Relaxed surfaces of LiNa2TaNb2O6 (P-6m2)

Miller indices refer to the conventional cell with roughly a = 2.9 Å, c = 16.8 Å. A slab's termination, or an adsorbate's site, needn't be the most stable one. Unless it was free, the lattice is the bulk crystal's, which may come from another functional.

A (0001) slab (2 Li, 4 Na, 4 Nb, 12 O and 2 Ta atoms), relaxed in r2SCAN with the first 14 atoms held:
24
Lattice="2.9329 0 0 0 5.0799 0 0 0 31.8243" pbc="T T F"
O 1.466 0.847 11.65
O 0 3.387 11.65
Li 0 0 13.019
Li 1.466 2.54 13.019
O 1.466 0.847 14.388
O 0 3.387 14.388
Nb 0 1.693 15.7
Nb 1.466 4.233 15.7
O 1.466 0.847 17.01
O 0 3.387 17.01
Na 0 0 18.587
Na 1.466 2.54 18.587
O 0 1.693 20.165
O 1.466 4.233 20.165
Na 0 5.066 7.597
O 1.466 0.829 9.052
O 0 3.403 9.09
Nb 0 1.698 10.325
Nb 1.466 4.224 10.351
Ta 1.466 0.841 21.49
Ta 0 3.395 21.466
O 1.466 4.217 22.726
O 0 1.711 22.764
Na 1.466 2.555 24.243

A (0001) slab (1 Li, 2 Na, 2 Nb, 6 O and 1 Ta atoms), relaxed in r2SCAN with the first 6 atoms held:
12
Lattice="2.9329 0 0 -1.4664 2.54 0 0 0 30.2468" pbc="T T F"
Na 0 0 11.66
O 1.466 0.847 13.237
Nb 0 1.693 14.547
O 1.466 0.847 15.859
Li 0 0 17.228
O 1.466 0.847 18.597
O 0 1.693 7.616
Ta 1.466 0.847 8.761
O 0 1.693 10.089
Nb 0 1.693 19.908
O 1.466 0.847 21.225
Na 0 0 22.809

A (0001) slab (3 Li, 6 Na, 6 Nb, 18 O and 3 Ta atoms), relaxed in r2SCAN with the first 21 atoms held:
36
Lattice="5.0799 0 0 2.54 4.3993 0 0 0 31.8243" pbc="T T F"
O 3.387 0 11.65
O 0.847 1.466 11.65
O 3.387 2.933 11.65
Li 0 0 13.019
Li 2.54 1.466 13.019
Li 5.08 2.933 13.019
O 3.387 0 14.388
O 0.847 1.466 14.388
O 3.387 2.933 14.388
Nb 1.693 0 15.7
Nb 4.233 1.466 15.7
Nb 1.693 2.933 15.7
O 3.387 0 17.01
O 0.847 1.466 17.01
O 3.387 2.933 17.01
Na 0 0 18.587
Na 2.54 1.466 18.587
Na 5.08 2.933 18.587
O 1.693 0 20.165
O 4.233 1.466 20.165
O 1.693 2.933 20.165
Na 0 0 7.545
Na 2.54 1.466 7.545
O 3.394 0.013 9.05
O 0.854 1.454 9.05
O 3.372 2.933 9.05
Nb 4.237 1.473 10.338
Nb 6.766 2.933 10.338
Nb 4.237 4.393 10.338
Ta 3.396 0.017 21.476
Ta 0.856 1.45 21.476
Ta 3.367 2.933 21.476
O 4.24 1.478 22.718
O 6.76 2.933 22.718
O 4.24 4.387 22.718
Na 5.08 2.933 24.188
